Relaxed point defects in Cu3Ag3Pt4Sb4Sn6Sc10 (P2)

Each is one defect in a periodic cell, named by the atoms that it adds and removes. Nearby atoms may have rearranged, and its site needn't be the most stable one. Unless it was free, the lattice is the bulk crystal's, which may come from another functional.

One Ag vacancy (Ag5Cu6Pt8Sb8Sc20Sn12), relaxed in r2SCAN:
59
Lattice="-0.0087 6.3465 -10.0301 0.0087 6.3465 10.0301 10.0608 -25.3859 -10.0126" pbc="T T T"
Cu 9.065 -15.846 -17.036
Sn 7.086 -11.087 -16.073
Pt 8.076 -12.701 -14.02
Sn 6.06 -7.94 -12.993
Sc 9.033 -20.622 -11.974
Sb 9.11 -17.461 -11.974
Sc 9.024 -14.287 -11.985
Pt 7.076 -9.521 -10.984
Sc 1.956 1.632 -11.041
Cu 10.051 -19.023 -10.003
Sb 5.048 -4.804 -9.974
Sc 5.115 -7.894 -9.863
Sn 8.129 -14.3 -8.986
Sc 8.102 -11.06 -8.989
Pt 2.981 -3.197 -9.042
Sc 7.913 -17.552 -8.916
Ag 6.054 -12.699 -8.002
Sc 1.026 4.757 -8.05
Sc 4.092 -4.88 -7.088
Cu 9.075 -15.87 -7.017
Sn 4.037 -7.905 -7.05
Sn 3.988 -1.608 -7.033
Sc 7.012 -7.768 -6.138
Sc 7.116 -14.269 -5.969
Sn 7.121 -11.048 -6.012
Pt 1.959 -0.001 -6.038
Sb 10.037 -20.697 -5.009
Sc 10.053 -17.466 -5.005
Ag 5.043 -9.509 -5.015
Ag 5.028 -3.176 -5.009
Sb 0.001 4.69 -5.019
Sc 0 7.924 -5.022
Pt 8.097 -12.692 -3.979
Sn 2.948 -4.723 -4.019
Sc 2.946 -1.572 -4.043
Sn 2.947 1.621 -4.004
Sc 6.122 -11.114 -2.989
Sn 6.078 -7.944 -2.992
Sc 6.127 -4.761 -2.989
Cu 0.978 3.18 -3.003
Sb 9.114 -17.458 -1.965
Ag 4.01 -6.351 -2.012
Ag 4.013 -0.015 -2.002
Pt 7.088 -9.545 -0.956
Sn 1.944 -1.579 -1.016
Sc 1.969 1.623 -1.013
Sn 1.936 4.764 -1.014
Sc 5.039 -8.029 0.009
Sb 5.035 -4.727 0.009
Cu -0.001 0.006 0.004
Pt 2.99 -3.172 0.98
Sn 8.112 -14.247 1.062
Sb 0.969 1.584 1.992
Sc 1.027 4.75 1.969
Sb 0.925 7.934 1.973
Sc 3.942 -4.761 3.005
Pt 1.989 0.005 3.993
Sc 2.965 -1.574 5.981
Cu 0.983 3.182 7.024
